Relaxed structures from a DFT study of the intrinsic stacking fault on (111) in a random zinc-blende Zn0.833Be0.167Se alloy

They can include metastable forms and reference structures, such as a clean host or a free molecule. Learned potentials proposed many of the starting structures, and made any amorphous part.

The alloy (Be12Se72Zn60), relaxed in r2SCAN:
144
Lattice="11.8405 -6.8361 0 0 13.6722 0 0 -2.2787 19.3579" pbc="T T T"
Be 3.89 4.549 0.324
Zn 7.824 4.547 0.345
Zn 9.919 -5.662 0.444
Zn 3.97 -2.284 0.383
Zn 7.972 -2.269 0.423
Zn 9.874 1.083 0.448
Zn 5.883 1.227 0.382
Zn 1.944 1.261 0.406
Be 0.024 4.53 0.418
Zn 1.969 7.887 0.432
Zn 5.923 7.919 0.408
Zn -0.001 11.374 0.388
Se 3.92 4.555 2.601
Se 11.72 -2.368 2.742
Se 3.968 -2.252 2.821
Se 5.918 1.179 2.823
Se 7.918 4.543 2.79
Se 5.961 7.961 2.847
Se 0.014 11.366 2.821
Se 10.004 -5.646 2.89
Se 8.027 -2.216 2.869
Se 9.862 0.965 2.895
Se 1.844 1.266 2.864
Se 1.956 7.953 2.864
Zn 1.908 5.61 3.548
Zn 7.957 -4.537 3.634
Be 11.821 -4.51 3.589
Be 9.897 -1.192 3.587
Zn 1.969 -1.074 3.614
Zn 5.971 -1.119 3.628
Zn 3.925 2.332 3.62
Zn 5.893 5.628 3.608
Zn 3.957 9.115 3.634
Zn 11.795 2.244 3.678
Zn 7.925 2.267 3.693
Zn 9.896 5.699 3.657
Se 9.848 -1.141 5.865
Se 0.018 2.28 5.86
Se 1.944 5.672 6.006
Se 7.882 -4.622 6.062
Se 2.02 -1.101 6.054
Se 5.939 -1.128 6.068
Se 4.117 2.374 6.071
Se 7.913 2.431 6.147
Se 11.678 2.36 6.117
Se 5.909 5.507 6.074
Se 9.895 5.56 6.106
Se 3.916 9.086 6.068
Zn 9.886 -3.42 6.773
Zn 0.009 0.019 6.841
Zn 11.789 0.011 6.807
Zn 7.92 0.069 6.835
Zn 2.002 3.374 6.828
Zn 7.884 6.733 6.835
Zn 3.955 6.769 6.842
Zn 5.909 -3.434 6.874
Zn 3.988 0.075 6.901
Be 5.976 3.395 6.878
Be 9.829 3.439 6.865
Zn 1.92 10.267 6.862
Se 9.878 3.45 9.118
Se 9.844 -3.405 9.224
Se 5.947 3.285 9.169
Se 5.891 -3.421 9.309
Se 11.788 -0.017 9.257
Se 0.147 0.099 9.301
Se 7.752 0.094 9.294
Se 1.963 3.26 9.28
Se 3.95 6.775 9.281
Se 7.914 6.803 9.267
Se 1.981 10.28 9.296
Se 3.949 0.163 9.355
Be 5.881 1.177 10.016
Zn 3.967 4.447 10.041
Zn 9.898 -5.699 10.094
Zn 3.944 -2.179 10.106
Zn 7.871 -2.224 10.07
Be 2.011 1.15 10.062
Zn 9.809 1.197 10.081
Zn 0.011 4.515 10.07
Zn 7.895 4.507 10.091
Zn 11.82 4.603 10.069
Zn 5.938 7.94 10.122
Zn 1.959 7.958 10.064
Se 1.94 1.113 12.33
Se 5.899 1.179 12.298
Se 3.943 -2.257 12.546
Se 11.83 -2.278 12.509
Se 7.9 -2.214 12.513
Se 9.844 1.332 12.544
Se 3.975 4.515 12.492
Se 11.702 4.505 12.529
Se 2.003 7.955 12.506
Se 9.759 -5.769 12.551
Se 8.019 4.619 12.57
Se 6.084 7.874 12.57
Zn 11.832 -6.843 13.316
Zn 5.947 -3.449 13.311
Zn 9.842 -3.442 13.314
Zn 11.805 0.037 13.317
Zn 3.94 0.079 13.318
Zn 7.847 0.105 13.31
Zn 1.974 3.362 13.302
Zn 5.996 3.408 13.299
Be 9.853 3.472 13.3
Zn 4.006 6.805 13.32
Be 7.947 6.795 13.31
Zn 1.925 10.258 13.297
Se 9.899 3.432 15.568
Se 7.952 6.823 15.588
Se 5.88 -3.41 15.747
Se 9.823 -3.396 15.747
Se 1.99 10.253 15.733
Se 11.8 -0.046 15.762
Se 0.19 0.095 15.773
Se 7.678 0.114 15.774
Se 3.919 0.189 15.808
Se 1.963 3.268 15.761
Se 5.934 3.276 15.754
Se 3.962 6.761 15.762
Zn 9.932 -5.704 16.529
Zn 3.926 -2.17 16.536
Zn 7.84 -2.212 16.532
Zn 9.792 1.154 16.502
Zn 7.914 4.535 16.472
Zn 1.969 7.949 16.536
Zn 5.967 7.944 16.518
Zn 0.009 11.431 16.498
Be 2.007 1.189 16.594
Be 5.826 1.182 16.56
Zn 0.007 4.484 16.592
Zn 3.949 4.452 16.558
Se 5.751 1.233 18.84
Se 9.841 1.102 18.948
Se 1.957 1.293 18.909
Se 7.947 4.58 18.92
Se 0.017 11.393 18.935
Se 10.024 -5.636 18.984
Se 11.833 -2.454 19.043
Se 7.857 -2.252 18.962
Se 3.906 -2.243 18.975
Se 3.949 4.408 19.003
Se 1.986 7.909 18.967
Se 5.98 7.949 18.962

The alloy (Be12Se72Zn60), relaxed in r2SCAN:
144
Lattice="11.8405 -6.8361 0 0 13.6722 0 1.9734 1.1394 19.3607" pbc="T T T"
Zn 7.826 4.549 0.348
Be 3.891 4.551 0.329
Zn 9.926 -5.663 0.437
Zn 7.971 -2.27 0.428
Be 11.863 -2.303 0.419
Zn 9.868 1.086 0.442
Zn 5.883 1.226 0.383
Zn 1.945 1.259 0.402
Zn 11.845 4.537 0.394
Zn 1.966 7.897 0.425
Zn 5.929 7.923 0.399
Zn 3.969 11.382 0.385
Se 3.922 4.553 2.606
Se 11.717 -2.368 2.739
Se 5.916 1.18 2.825
Se 7.919 4.539 2.794
Se 11.855 4.528 2.827
Se 5.961 7.96 2.84
Se 3.967 11.416 2.821
Se 8.023 -2.216 2.872
Se 9.858 0.965 2.891
Se 1.842 1.261 2.859
Se 1.955 7.953 2.859
Se 10.006 8.024 2.884
Zn 1.907 5.608 3.541
Be 11.823 -4.511 3.581
Be 9.893 -1.191 3.585
Zn 5.967 -1.117 3.63
Zn 3.919 2.328 3.619
Zn 5.897 5.63 3.613
Zn 3.957 9.112 3.633
Zn 7.958 9.13 3.626
Zn 1.972 12.596 3.618
Zn 11.793 2.239 3.677
Zn 7.926 2.263 3.7
Zn 9.894 5.699 3.658
Se 11.862 -4.555 5.849
Se 9.845 -1.137 5.862
Se 1.947 5.664 5.998
Se 5.929 -1.118 6.07
Se 4.106 2.371 6.07
Se 11.682 2.352 6.117
Se 5.92 5.51 6.081
Se 9.894 5.56 6.108
Se 3.92 9.089 6.066
Se 7.884 9.052 6.052
Se 2.025 12.57 6.058
Se 7.917 2.424 6.156
Zn 9.889 -3.419 6.751
Zn 11.796 -0.002 6.804
Zn 7.913 0.061 6.849
Zn 1.994 3.371 6.843
Zn 3.955 6.768 6.826
Zn 11.85 6.859 6.826
Zn 3.981 0.081 6.927
Be 5.968 3.386 6.864
Be 9.84 3.437 6.868
Zn 7.894 6.746 6.859
Zn 5.917 10.247 6.864
Zn 1.919 10.264 6.86
Se 5.924 3.264 9.142
Se 9.895 3.451 9.122
Se 9.853 -3.406 9.197
Se 11.801 -0.043 9.253
Se 7.743 0.068 9.314
Se 1.946 3.253 9.301
Se 3.939 6.771 9.262
Se 7.932 6.831 9.296
Se 11.987 6.946 9.281
Se 1.972 10.276 9.296
Se 5.908 10.264 9.297
Se 3.934 0.165 9.389
Be 5.88 1.172 10.041
Zn 9.818 1.177 10.038
Zn 3.96 4.446 10.017
Zn 7.868 4.496 10
Zn 7.9 -2.257 10.105
Zn 11.832 -2.337 10.109
Be 1.981 1.146 10.103
Zn 11.832 4.634 10.08
Zn 1.956 7.954 10.067
Zn 5.914 7.952 10.092
Zn 9.934 8.005 10.129
Zn 3.946 11.475 10.089
Se 5.919 1.165 12.333
Se 1.849 1.083 12.397
Se 7.863 4.565 12.446
Se 9.873 1.212 12.486
Se 3.918 4.515 12.461
Se 11.803 4.741 12.544
Se 5.937 7.943 12.533
Se 1.957 7.975 12.511
Se 3.977 11.38 12.524
Se 8.063 -2.373 12.555
Se 11.732 -2.36 12.563
Se 9.993 8.055 12.598
Zn 3.922 0.039 13.223
Zn 7.893 -0.008 13.246
Be 9.919 -3.447 13.327
Zn 11.806 -0.025 13.305
Zn 1.949 3.37 13.325
Zn 3.935 6.792 13.34
Zn 7.967 6.838 13.325
Be 11.847 6.895 13.263
Zn 5.988 10.24 13.33
Zn 1.931 10.294 13.314
Zn 5.905 3.424 13.361
Zn 9.838 3.5 13.362
Se 11.889 6.858 15.542
Se 9.919 -3.421 15.599
Se 3.973 0.02 15.674
Se 7.841 0.024 15.696
Se 11.793 0.026 15.742
Se 2.15 3.506 15.783
Se 9.666 3.532 15.813
Se 5.892 3.59 15.837
Se 3.935 6.691 15.792
Se 7.911 6.7 15.779
Se 1.937 10.214 15.761
Se 5.938 10.189 15.769
Zn 7.936 -2.285 16.509
Zn 11.901 -2.28 16.535
Zn 1.994 1.171 16.494
Zn 5.899 1.236 16.549
Zn 9.804 1.195 16.53
Zn 11.782 4.588 16.506
Zn 9.903 7.957 16.468
Zn 3.945 11.393 16.513
Be 3.975 4.6 16.601
Be 7.803 4.599 16.573
Zn 1.973 7.909 16.6
Zn 5.925 7.88 16.573
Se 1.997 1.134 18.93
Se 3.929 4.711 18.917
Se 7.725 4.652 18.851
Se 9.929 7.999 18.918
Se 7.955 -2.298 18.956
Se 11.997 -2.214 18.989
Se 5.88 1.168 18.981
Se 9.825 1.161 18.961
Se 11.818 4.527 18.952
Se 1.962 7.806 19.048
Se 5.923 7.83 19.015
Se 3.959 11.336 18.951

The alloy (Be12Se72Zn60), relaxed in r2SCAN:
144
Lattice="11.8405 -6.8361 0 0 13.6722 0 -1.9734 1.1394 19.3628" pbc="T T T"
Zn 7.826 4.549 0.35
Be 3.892 4.55 0.326
Zn 9.927 -5.659 0.434
Zn 3.968 -2.29 0.384
Zn 7.966 -2.27 0.424
Zn 9.867 1.083 0.447
Zn 5.885 1.226 0.38
Zn 1.947 1.258 0.404
Be 0.021 4.534 0.419
Zn 1.959 7.89 0.423
Zn 5.925 7.928 0.394
Zn 0 11.372 0.396
Se 3.924 4.551 2.602
Se -0.121 4.469 2.741
Se 3.967 -2.254 2.819
Se 5.921 1.18 2.821
Se 7.923 4.541 2.796
Se 5.964 7.961 2.835
Se 0.016 11.367 2.829
Se 10.009 -5.648 2.882
Se 8.025 -2.216 2.868
Se 9.86 0.965 2.895
Se 1.845 1.264 2.863
Se 1.95 7.953 2.855
Zn 1.912 5.61 3.54
Zn 7.962 -4.54 3.621
Be 9.894 -1.192 3.586
Zn 1.972 -1.074 3.621
Zn 5.968 -1.117 3.625
Be -0.019 2.326 3.585
Zn 3.926 2.326 3.62
Zn 5.895 5.631 3.605
Zn 3.955 9.109 3.619
Zn 7.927 2.265 3.701
Zn 9.897 5.701 3.666
Zn -0.048 9.081 3.682
Se 9.846 -1.137 5.862
Se 0.013 2.283 5.856
Se 1.954 5.671 5.997
Se 3.917 9.082 6.05
Se 7.886 9.05 6.046
Se 2.02 -1.098 6.063
Se 5.931 -1.122 6.063
Se 4.116 2.364 6.072
Se 5.909 5.506 6.072
Se 9.892 5.565 6.118
Se -0.162 9.203 6.122
Se 7.914 2.426 6.157
Zn 9.881 -3.414 6.77
Zn 0.008 0.028 6.848
Zn 7.913 0.061 6.844
Zn 2.001 3.372 6.818
Zn 7.877 6.741 6.84
Zn -0.041 6.846 6.786
Zn 3.962 6.774 6.844
Zn 5.912 10.238 6.84
Zn 3.986 0.071 6.929
Be 5.972 3.391 6.874
Be 9.827 3.442 6.879
Zn 1.93 10.266 6.857
Se 9.873 3.451 9.138
Se 9.836 -3.397 9.222
Se 5.937 3.279 9.159
Se -0.029 6.811 9.23
Se 0.147 0.114 9.307
Se 7.743 0.068 9.305
Se 1.963 3.257 9.268
Se 3.964 6.787 9.284
Se 7.899 6.826 9.272
Se 5.9 10.246 9.269
Se 2.006 10.271 9.29
Se 3.95 0.149 9.391
Be 5.886 1.181 10.034
Zn 9.821 1.163 10.034
Zn 0.013 4.511 10.049
Zn 3.959 4.456 10.018
Zn 0.007 11.441 10.032
Zn 9.891 -5.685 10.095
Zn 7.854 -2.254 10.104
Zn 3.977 -2.211 10.126
Be 2.013 1.163 10.087
Zn 7.866 4.524 10.068
Zn 1.965 7.953 10.074
Zn 5.932 7.972 10.159
Se 5.925 1.212 12.32
Se 1.969 1.151 12.365
Se 9.853 1.152 12.483
Se -0.038 4.523 12.485
Se 3.924 4.566 12.461
Se 7.866 4.722 12.535
Se 1.99 7.942 12.52
Se 0.018 11.374 12.481
Se 4.111 -2.371 12.573
Se 7.784 -2.353 12.562
Se 9.738 7.919 12.55
Se 6.043 8.046 12.621
Zn 3.977 0.005 13.222
Be 5.972 -3.447 13.332
Zn -0.014 0.008 13.26
Zn 7.84 -0.001 13.251
Zn 5.901 3.465 13.325
Zn 9.829 3.455 13.317
Zn -0.016 6.806 13.339
Zn 4.012 6.838 13.339
Be 7.883 6.875 13.303
Zn 2.024 10.241 13.315
Zn 9.834 -3.438 13.37
Zn 1.959 3.425 13.361
Se 5.975 -3.424 15.604
Se 7.929 6.84 15.573
Se 0.035 0.008 15.703
Se 3.91 0.03 15.676
Se 7.84 0.035 15.7
Se 10.041 -3.325 15.816
Se 9.834 3.377 15.761
Se 5.719 3.517 15.785
Se 1.943 3.589 15.839
Se -0.016 6.694 15.791
Se 3.958 6.698 15.788
Se 1.988 10.188 15.758
Zn 9.886 -5.674 16.499
Zn 3.988 -2.279 16.495
Zn 7.947 -2.262 16.533
Zn 1.967 1.235 16.547
Zn 5.865 1.195 16.531
Zn 7.827 4.565 16.511
Zn 5.948 7.956 16.481
Zn 0 11.382 16.529
Zn 9.856 1.07 16.59
Be 0.029 4.604 16.611
Be 3.858 4.591 16.566
Zn 1.973 7.883 16.574
Se 3.781 4.65 18.847
Se 9.891 -5.704 18.936
Se 4.004 -2.294 18.945
Se -0.017 4.712 18.923
Se 5.979 8 18.928
Se 8.047 -2.209 18.988
Se 9.849 0.966 19.041
Se 1.937 1.168 18.981
Se 5.88 1.161 18.959
Se 7.868 4.521 18.956
Se 1.973 7.831 19.016
Se 0.009 11.331 18.962

The alloy (Be12Se72Zn60), relaxed in r2SCAN:
144
Lattice="11.8405 -6.8361 0 0 13.6722 0 1.9734 1.1394 19.3603" pbc="T T T"
Be 3.907 4.549 0.302
Zn 9.915 -5.669 0.438
Zn 7.96 -2.281 0.418
Be 11.873 -2.307 0.43
Zn 5.893 1.231 0.374
Zn 1.96 1.271 0.427
Zn 7.827 4.54 0.359
Zn 11.838 4.537 0.392
Zn 1.975 7.893 0.409
Zn 5.919 7.919 0.42
Zn 3.958 11.386 0.396
Zn 9.869 1.076 0.45
Se 3.932 4.555 2.584
Se 11.726 -2.368 2.748
Se 5.923 1.182 2.816
Se 7.923 4.537 2.802
Se 11.857 4.53 2.826
Se 1.96 7.953 2.844
Se 3.963 11.422 2.829
Se 8.024 -2.218 2.865
Se 9.863 0.959 2.897
Se 1.849 1.27 2.879
Se 5.959 7.962 2.856
Se 10.005 8.024 2.888
Zn 1.921 5.611 3.532
Be 11.821 -4.51 3.592
Be 9.895 -1.197 3.588
Zn 5.97 -1.115 3.623
Zn 3.933 2.336 3.616
Zn 5.896 5.627 3.611
Zn 3.951 9.116 3.635
Zn 7.96 9.134 3.634
Zn 1.967 12.601 3.629
Zn 11.8 2.24 3.669
Zn 7.93 2.259 3.702
Zn 9.899 5.7 3.666
Se 11.856 -4.554 5.863
Se 9.845 -1.147 5.868
Se 1.956 5.672 5.989
Se 5.93 -1.121 6.062
Se 4.12 2.374 6.067
Se 11.68 2.358 6.108
Se 5.913 5.506 6.078
Se 9.895 5.561 6.117
Se 3.905 9.094 6.067
Se 7.882 9.056 6.06
Se 2.016 12.578 6.07
Se 7.917 2.418 6.156
Zn 9.886 -3.422 6.784
Zn 11.799 0.004 6.783
Zn 7.913 0.054 6.85
Zn 2.004 3.376 6.82
Zn 7.883 6.742 6.84
Zn 3.96 6.777 6.835
Zn 3.987 0.082 6.917
Be 5.979 3.387 6.874
Be 9.835 3.433 6.866
Zn 11.845 6.865 6.858
Zn 5.906 10.245 6.857
Zn 1.908 10.272 6.872
Se 9.886 3.435 9.119
Se 9.855 -3.416 9.237
Se 11.808 -0.025 9.228
Se 5.949 3.269 9.16
Se 7.743 0.051 9.314
Se 1.976 3.269 9.272
Se 3.954 6.797 9.274
Se 7.908 6.824 9.272
Se 11.983 6.96 9.32
Se 1.951 10.292 9.308
Se 5.884 10.264 9.288
Se 3.951 0.169 9.376
Be 5.893 1.168 10.042
Zn 9.813 1.157 10.032
Zn 3.981 4.466 9.998
Zn 7.891 4.512 10.027
Zn 7.875 -2.273 10.103
Zn 11.864 -2.317 10.057
Be 2.018 1.168 10.078
Zn 11.798 4.636 10.084
Zn 1.957 7.966 10.06
Zn 5.93 7.969 10.123
Zn 9.89 7.973 10.141
Zn 3.932 11.486 10.082
Se 1.967 1.172 12.339
Se 5.941 1.162 12.327
Se 4.017 4.581 12.434
Se 7.905 -2.46 12.548
Se 11.863 -2.295 12.49
Se 9.847 1.124 12.476
Se 8 4.624 12.483
Se 11.643 4.668 12.543
Se 1.972 7.991 12.498
Se 3.909 11.415 12.513
Se 9.727 7.891 12.605
Se 6.041 8.03 12.571
Zn 11.792 -4.607 13.263
Zn 9.857 -1.182 13.3
Zn 5.948 -1.131 13.252
Zn 3.959 2.296 13.267
Zn 7.886 2.327 13.293
Zn 11.811 2.324 13.295
Zn 2.026 5.682 13.31
Zn 5.983 5.701 13.347
Be 9.775 5.71 13.328
Zn 3.979 9.115 13.319
Be 7.896 9.066 13.318
Zn 1.893 12.578 13.26
Se 9.677 5.614 15.632
Se 7.865 9.103 15.587
Se 11.823 -4.567 15.707
Se 5.931 -1.059 15.704
Se 9.913 -1.124 15.742
Se 11.881 2.256 15.734
Se 3.942 2.449 15.744
Se 1.934 12.566 15.706
Se 7.879 2.441 15.754
Se 5.903 5.544 15.804
Se 2.158 5.611 15.759
Se 3.961 9.092 15.76
Zn 7.902 -2.287 16.505
Zn 1.997 1.189 16.531
Zn 9.843 1.191 16.524
Be 7.819 4.571 16.513
Zn 11.755 4.57 16.501
Zn 5.945 7.893 16.53
Zn 9.824 7.927 16.474
Zn 3.947 11.417 16.505
Zn 11.927 -2.275 16.555
Zn 5.904 1.239 16.552
Be 3.985 4.572 16.578
Zn 2.003 7.901 16.598
Se 7.744 4.649 18.813
Se 3.94 4.711 18.907
Se 9.907 7.987 18.929
Se 3.954 11.337 18.947
Se 7.931 -2.309 18.958
Se 12.008 -2.214 19.006
Se 2.011 1.147 18.964
Se 5.884 1.173 18.989
Se 9.83 1.155 18.959
Se 11.812 4.514 18.953
Se 1.964 7.797 19.049
Se 5.934 7.831 18.983

The alloy (Be12Se72Zn60), relaxed in r2SCAN:
144
Lattice="11.8405 -6.8361 0 0 13.6722 0 -1.9734 1.1394 19.3606" pbc="T T T"
Be 3.897 4.544 0.323
Zn 9.933 -5.665 0.445
Zn 7.969 -2.278 0.42
Zn 5.891 1.221 0.388
Zn 1.944 1.259 0.402
Be 0.025 4.528 0.417
Zn 7.835 4.531 0.351
Zn 1.96 7.9 0.41
Zn 5.917 7.926 0.417
Zn 0 11.383 0.391
Zn 3.945 11.389 0.396
Zn 9.872 1.074 0.452
Se 3.928 4.551 2.599
Se -0.12 4.468 2.738
Se 3.956 -2.253 2.829
Se 5.922 1.176 2.825
Se 7.923 4.533 2.799
Se 1.952 7.957 2.845
Se 0.014 11.372 2.823
Se 10.01 -5.648 2.89
Se 8.026 -2.22 2.866
Se 9.86 0.96 2.897
Se 1.844 1.265 2.861
Se 5.956 7.96 2.856
Zn 1.914 5.613 3.529
Zn 7.959 -4.542 3.63
Be 9.895 -1.197 3.587
Zn 1.965 -1.069 3.63
Zn 5.967 -1.124 3.623
Be -0.016 2.327 3.588
Zn 3.927 2.327 3.615
Zn 5.898 5.626 3.614
Zn 3.948 9.113 3.636
Zn 7.927 2.259 3.707
Zn 9.895 5.699 3.667
Zn -0.047 9.082 3.668
Se 9.848 -1.144 5.863
Se 0.022 2.283 5.857
Se 1.96 5.672 5.985
Se 2.018 -1.096 6.071
Se 5.931 -1.124 6.062
Se 4.123 2.371 6.066
Se 5.916 5.506 6.083
Se 9.896 5.562 6.118
Se 3.909 9.092 6.068
Se 7.883 9.051 6.057
Se -0.162 9.199 6.107
Se 7.916 2.42 6.161
Zn 9.887 -3.423 6.77
Zn 7.914 0.053 6.846
Zn 2.01 3.375 6.815
Zn -0.037 6.844 6.772
Zn 3.961 6.776 6.839
Zn 0.007 0.03 6.855
Zn 3.987 0.081 6.919
Be 5.979 3.389 6.881
Be 9.833 3.436 6.872
Zn 7.886 6.741 6.851
Zn 5.911 10.243 6.858
Zn 1.912 10.268 6.87
Se 9.881 3.437 9.126
Se 9.85 -3.413 9.221
Se 5.945 3.274 9.172
Se -0.025 6.813 9.214
Se 0.142 0.123 9.317
Se 7.741 0.054 9.31
Se 1.978 3.266 9.265
Se 3.955 6.798 9.279
Se 7.913 6.823 9.285
Se 1.956 10.283 9.307
Se 5.888 10.267 9.289
Se 3.944 0.17 9.377
Zn 9.82 1.15 10.017
Be 5.887 1.167 10.039
Zn 0.023 4.518 10.023
Zn 3.973 4.47 10.013
Zn 9.898 -5.687 10.14
Zn 7.879 -2.266 10.102
Zn 3.932 -2.185 10.08
Be 2.009 1.17 10.082
Zn 7.888 4.512 10.055
Zn 1.958 7.96 10.075
Zn 5.934 7.973 10.122
Zn -0.034 11.467 10.073
Se 5.935 1.156 12.318
Se 1.952 1.181 12.351
Se 0.025 4.54 12.45
Se 7.921 -2.449 12.549
Se 3.914 -2.252 12.51
Se 9.871 1.101 12.459
Se 3.992 4.589 12.451
Se 8.003 4.626 12.518
Se 1.972 7.98 12.517
Se -0.177 11.498 12.528
Se 9.749 7.917 12.603
Se 6.048 8.041 12.569
Zn 9.888 -1.195 13.312
Zn 1.902 -1.087 13.262
Zn 5.956 -1.137 13.254
Zn -0.042 2.269 13.313
Zn 3.954 2.293 13.259
Zn 7.905 2.291 13.252
Zn 1.986 5.67 13.349
Zn 5.963 5.714 13.346
Be 9.816 5.735 13.296
Zn 3.98 9.122 13.313
Be 7.906 9.079 13.313
Zn -0.032 9.157 13.303
Se 9.822 5.714 15.569
Se 7.867 9.113 15.58
Se 1.967 -1.06 15.711
Se 5.963 -1.112 15.708
Se 7.924 2.24 15.699
Se 3.941 2.434 15.732
Se 0.008 9.095 15.746
Se 10.05 -1.224 15.76
Se -0.004 2.454 15.776
Se 1.958 5.541 15.81
Se 5.744 5.611 15.796
Se 3.915 9.105 15.752
Zn 9.863 -5.666 16.46
Zn 3.954 -2.25 16.528
Zn 7.973 -2.285 16.521
Zn 1.966 1.238 16.55
Zn 5.894 1.189 16.524
Zn 7.853 4.545 16.5
Be 3.863 4.555 16.548
Zn 5.918 7.952 16.521
Zn -0.029 11.423 16.485
Zn 9.886 1.069 16.584
Be 0.036 4.577 16.588
Zn 1.967 7.88 16.566
Se 3.785 4.64 18.84
Se 9.891 -5.698 18.91
Se -0.013 4.711 18.912
Se -0.003 11.341 18.93
Se 3.984 -2.292 18.978
Se 8.056 -2.221 18.98
Se 9.853 0.961 19.038
Se 1.937 1.172 18.988
Se 5.884 1.157 18.957
Se 7.884 4.507 18.951
Se 1.975 7.827 19.013
Se 5.976 7.996 18.966

The alloy (Be12Se72Zn60), relaxed in r2SCAN:
144
Lattice="11.8405 -6.8361 0 0 13.6722 0 0 -2.2787 19.3569" pbc="T T T"
Be 3.896 4.549 0.324
Zn 9.924 -5.652 0.449
Zn 3.96 -2.28 0.396
Zn 7.976 -2.28 0.422
Zn 9.862 1.059 0.447
Zn 5.894 1.218 0.37
Zn 1.949 1.27 0.411
Be 0.025 4.528 0.409
Zn 7.822 4.536 0.366
Zn 11.836 4.548 0.394
Zn 1.967 7.886 0.423
Zn 5.921 7.924 0.41
Se 3.925 4.553 2.6
Se 11.72 -2.371 2.735
Se 3.962 -2.253 2.83
Se 5.926 1.176 2.812
Se 7.916 4.537 2.809
Se 0.012 11.37 2.827
Se 10.006 -5.644 2.893
Se 8.03 -2.222 2.865
Se 9.858 0.955 2.895
Se 1.846 1.268 2.868
Se 1.953 7.951 2.855
Se 5.955 7.961 2.852
Zn 1.911 5.608 3.537
Zn 7.955 -4.541 3.636
Be 11.823 -4.507 3.59
Be 9.897 -1.199 3.588
Zn 1.967 -1.071 3.624
Zn 5.972 -1.121 3.617
Zn 3.932 2.328 3.613
Zn 5.892 5.631 3.619
Zn 3.949 9.112 3.64
Zn 11.792 2.243 3.669
Zn 7.927 2.258 3.705
Zn 9.894 5.701 3.666
Se 9.85 -1.145 5.865
Se 0.02 2.287 5.86
Se 1.956 5.674 5.994
Se 7.88 -4.619 6.063
Se 2.017 -1.095 6.063
Se 5.936 -1.122 6.055
Se 4.123 2.374 6.063
Se 11.68 2.36 6.109
Se 5.912 5.509 6.087
Se 9.892 5.563 6.116
Se 3.908 9.088 6.073
Se 7.917 2.421 6.16
Zn 9.885 -3.421 6.778
Zn 0.004 0.03 6.845
Zn 11.8 0.007 6.79
Zn 7.918 0.054 6.844
Zn 2.009 3.378 6.819
Zn 5.906 -3.424 6.858
Zn 3.99 0.079 6.903
Be 5.978 3.391 6.879
Be 9.836 3.436 6.869
Zn 7.884 6.741 6.853
Zn 3.958 6.773 6.854
Zn 1.912 10.272 6.868
Se 9.891 3.436 9.123
Se 9.845 -3.411 9.23
Se 11.811 -0.028 9.235
Se 5.948 3.273 9.168
Se 5.878 -3.401 9.29
Se 0.141 0.124 9.302
Se 7.747 0.052 9.305
Se 1.978 3.269 9.269
Se 3.955 6.784 9.296
Se 7.911 6.815 9.286
Se 1.962 10.289 9.305
Se 3.951 0.166 9.357
Be 2.017 1.163 10.05
Be 5.891 1.164 10.02
Zn 9.814 1.157 10.032
Zn 0.019 4.509 10.05
Zn 3.977 4.452 10.043
Zn 9.896 -5.69 10.131
Zn 7.867 -2.267 10.108
Zn 3.929 -2.176 10.097
Zn 7.896 4.5 10.051
Zn 11.815 4.637 10.074
Zn 1.959 7.967 10.068
Zn 5.933 7.978 10.115
Se 1.968 1.166 12.303
Se 5.937 1.153 12.293
Se 3.906 -2.23 12.533
Se 9.848 1.124 12.477
Se 0.012 4.521 12.483
Se 4.006 4.548 12.488
Se 8.022 4.604 12.512
Se 11.68 4.679 12.531
Se 1.975 8.003 12.507
Se 9.748 -5.759 12.594
Se 7.891 -2.444 12.557
Se 6.052 8.056 12.56
Be 7.916 -4.591 13.317
Zn 11.828 -4.622 13.283
Zn 9.859 -1.185 13.29
Zn 1.902 -1.056 13.306
Zn 5.942 -1.104 13.285
Zn 3.954 2.226 13.279
Zn 7.863 2.284 13.304
Zn 11.804 2.337 13.293
Zn 1.995 5.685 13.3
Zn 5.993 5.723 13.299
Be 9.822 5.732 13.29
Zn 3.987 9.137 13.315
Se 7.933 -4.545 15.589
Se 9.827 5.694 15.562
Se 9.914 -1.168 15.73
Se 5.92 -0.959 15.749
Se 0.183 2.188 15.735
Se 11.803 2.304 15.734
Se 1.992 5.67 15.745
Se 5.889 5.685 15.737
Se 1.955 -0.944 15.771
Se 3.926 2.114 15.761
Se 7.702 2.193 15.764
Se 3.952 9.185 15.753
Zn 9.932 -5.699 16.486
Zn 7.874 -2.254 16.483
Zn 3.935 -2.165 16.534
Zn 9.795 1.131 16.536
Be 5.83 1.152 16.544
Zn 3.946 4.446 16.547
Zn 7.885 4.529 16.507
Zn 11.826 4.628 16.493
Zn 1.97 7.982 16.532
Zn 5.955 8 16.52
Be 2.007 1.165 16.578
Zn 0.033 4.476 16.582
Se 5.753 1.229 18.834
Se 7.854 -2.276 18.925
Se 1.963 1.3 18.903
Se 0.022 11.407 18.935
Se 10.027 -5.634 18.953
Se 11.83 -2.459 19.035
Se 3.905 -2.242 18.978
Se 9.84 1.085 18.98
Se 3.952 4.406 18.998
Se 7.952 4.574 18.954
Se 1.979 7.914 18.967
Se 5.971 7.961 18.968
